Relaxed structures: Sc2Rh6B

Films of Sc2Rh6B with (111) faces were cut to different thicknesses. Each has the bulk's composition, and bare surfaces. Indices refer to the conventional cell of the ordered crystal (Fm-3m). The in-plane lattice was held at the bulk's, and all atoms relaxed.

The (111) surface of Sc2Rh6B (Fm-3m), 4.6 Å film, relaxed in r2SCAN:
9
Lattice="5.6318 0 0 -2.8159 4.8773 0 0 0 15.3665" pbc="T T F"
Sc 0 0 6.532
Rh -1.321 2.489 6.58
Rh 1.321 2.489 6.58
Rh 0 4.777 6.58
B 2.816 1.626 7.683
Rh 1.321 0.763 8.786
Rh 4.311 0.763 8.786
Sc 0 3.252 8.834
Rh 2.816 3.352 8.786

The (111) surface of Sc2Rh6B (Fm-3m), 4.6 Å film, relaxed in PBEsol:
9
Lattice="5.5992 0 0 -2.7996 4.849 0 0 0 15.3665" pbc="T T F"
Sc 0 0 6.511
Rh -1.307 2.478 6.594
Rh 1.307 2.478 6.594
Rh 0 4.742 6.594
B 2.8 1.616 7.683
Rh 1.307 0.755 8.772
Rh 4.292 0.755 8.772
Rh 2.8 3.34 8.772
Sc 0 3.233 8.856

The (111) surface of Sc2Rh6B (Fm-3m), 9.1 Å film, relaxed in r2SCAN:
18
Lattice="5.6318 0 0 -2.8159 4.8773 0 0 0 19.9383" pbc="T T F"
Rh -1.346 2.474 6.544
Rh 1.346 2.474 6.544
Rh 0 4.806 6.544
Sc 0 0 6.597
B 2.816 1.626 7.659
Sc 0 3.252 8.783
Rh 1.362 0.786 8.879
Rh 4.27 0.786 8.879
Rh 2.816 3.305 8.879
Rh 0 1.572 11.059
Rh -1.454 4.091 11.059
Rh 1.454 4.091 11.059
Sc 2.816 1.626 11.156
B 0 3.252 12.28
Sc 0 0 13.341
Rh 2.816 0.071 13.394
Rh 1.469 2.403 13.394
Rh 4.162 2.403 13.394

The (111) surface of Sc2Rh6B (Fm-3m), 9.1 Å film, relaxed in PBEsol:
18
Lattice="5.5992 0 0 -2.7996 4.849 0 0 0 19.9383" pbc="T T F"
Sc 0 0 6.594
Rh -1.334 2.463 6.567
Rh 1.334 2.463 6.567
Rh 0 4.773 6.567
B 2.8 1.616 7.676
Sc 0 3.233 8.8
Rh 1.349 0.779 8.883
Rh 4.25 0.779 8.883
Rh 2.8 3.291 8.883
Rh 0 1.558 11.055
Sc 2.8 1.616 11.139
Rh -1.451 4.07 11.055
Rh 1.451 4.07 11.055
B 0 3.233 12.262
Sc 0 0 13.344
Rh 2.8 0.076 13.371
Rh 1.466 2.386 13.371
Rh 4.133 2.386 13.371

The (111) surface of Sc2Rh6B (Fm-3m), 13.7 Å film, relaxed in r2SCAN:
27
Lattice="5.6318 0 0 -2.8159 4.8773 0 0 0 24.51" pbc="T T F"
Rh -1.349 2.473 6.515
Rh 1.349 2.473 6.515
Rh 0 4.809 6.515
Sc 0 0 6.589
B 2.816 1.626 7.641
Sc 0 3.252 8.785
Rh 1.362 0.786 8.858
Rh 4.27 0.786 8.858
Rh 2.816 3.304 8.858
Rh 0 1.575 11.061
Sc 2.816 1.626 11.131
Rh -1.451 4.09 11.061
Rh 1.451 4.09 11.061
B 0 3.252 12.255
Sc 0 0 13.379
Rh 2.816 0.05 13.449
Rh 1.451 2.413 13.449
Rh 4.18 2.413 13.449
Rh 1.454 0.839 15.652
Rh 4.178 0.839 15.652
Rh 2.816 3.199 15.652
Sc 0 3.252 15.725
B 0 0 16.869
Sc 2.816 1.626 17.921
Rh 0 1.694 17.995
Rh -1.349 4.03 17.995
Rh 1.349 4.03 17.995

The (111) surface of Sc2Rh6B (Fm-3m), 13.7 Å film, relaxed in PBEsol:
27
Lattice="5.5992 0 0 -2.7996 4.849 0 0 0 24.51" pbc="T T F"
Sc 0 0 6.595
Rh -1.336 2.462 6.554
Rh 1.336 2.462 6.554
Rh 0 4.775 6.554
B 2.8 1.616 7.673
Sc 0 3.233 8.814
Rh 1.349 0.779 8.875
Rh 4.25 0.779 8.875
Rh 2.8 3.291 8.875
Rh 0 1.563 11.066
Sc 2.8 1.616 11.131
Rh -1.446 4.068 11.066
Rh 1.446 4.068 11.066
B 0 3.233 12.255
Sc 0 0 13.379
Rh 2.8 0.054 13.444
Rh 1.446 2.398 13.444
Rh 4.153 2.398 13.444
Rh 1.451 0.838 15.635
Rh 4.149 0.838 15.635
Rh 2.8 3.174 15.635
Sc 0 3.233 15.696
B 0 0 16.837
Sc 2.8 1.616 17.915
Rh 0 1.69 17.956
Rh -1.336 4.004 17.956
Rh 1.336 4.004 17.956

The (111) surface of Sc2Rh6B (Fm-3m), 18.3 Å film, relaxed in r2SCAN:
36
Lattice="5.6318 0 0 -2.8159 4.8773 0 0 0 29.0817" pbc="T T F"
Rh -1.348 2.473 6.505
Rh 1.348 2.473 6.505
Rh 0 4.808 6.505
Sc 0 0 6.582
B 2.816 1.626 7.627
Rh 1.364 0.787 8.847
Rh 4.268 0.787 8.847
Sc 0 3.252 8.775
Rh 2.816 3.303 8.847
Rh 0 1.571 11.045
Rh -1.455 4.092 11.045
Rh 1.455 4.092 11.045
Sc 2.816 1.626 11.121
B 0 3.252 12.24
Sc 0 0 13.392
Rh 2.816 0.053 13.427
Rh 1.453 2.412 13.427
Rh 4.178 2.412 13.427
Rh 1.453 0.839 15.654
Rh 4.178 0.839 15.654
Rh 2.816 3.199 15.654
Sc 0 3.252 15.69
B 0 0 16.842
Sc 2.816 1.626 17.96
Rh 0 1.68 18.037
Rh -1.361 4.037 18.037
Rh 1.361 4.037 18.037
Rh -1.364 2.464 20.235
Rh 1.364 2.464 20.235
Rh 0 4.826 20.235
Sc 0 0 20.307
B 2.816 1.626 21.455
Sc 0 3.252 22.5
Rh 1.348 0.778 22.577
Rh 4.284 0.778 22.577
Rh 2.816 3.321 22.577

The (111) surface of Sc2Rh6B (Fm-3m), 18.3 Å film, relaxed in PBEsol:
36
Lattice="5.5992 0 0 -2.7996 4.849 0 0 0 29.0817" pbc="T T F"
Sc 0 0 6.599
Rh -1.335 2.462 6.557
Rh 1.335 2.462 6.557
Rh 0 4.774 6.557
B 2.8 1.616 7.673
Sc 0 3.233 8.816
Rh 1.35 0.78 8.877
Rh 4.249 0.78 8.877
Rh 2.8 3.29 8.877
Rh 0 1.559 11.064
Sc 2.8 1.616 11.135
Rh -1.45 4.07 11.064
Rh 1.45 4.07 11.064
B 0 3.233 12.253
Sc 0 0 13.399
Rh 2.8 0.055 13.436
Rh 1.448 2.397 13.436
Rh 4.152 2.397 13.436
Rh 1.448 0.836 15.646
Rh 4.152 0.836 15.646
Rh 2.8 3.178 15.646
Sc 0 3.233 15.683
B 0 0 16.829
Sc 2.8 1.616 17.947
Rh 0 1.674 18.018
Rh -1.35 4.012 18.018
Rh 1.35 4.012 18.018
Rh -1.35 2.453 20.204
Rh 1.35 2.453 20.204
Rh 0 4.792 20.204
Sc 0 0 20.265
B 2.8 1.616 21.408
Rh 1.335 0.771 22.525
Rh 4.264 0.771 22.525
Sc 0 3.233 22.483
Rh 2.8 3.308 22.525
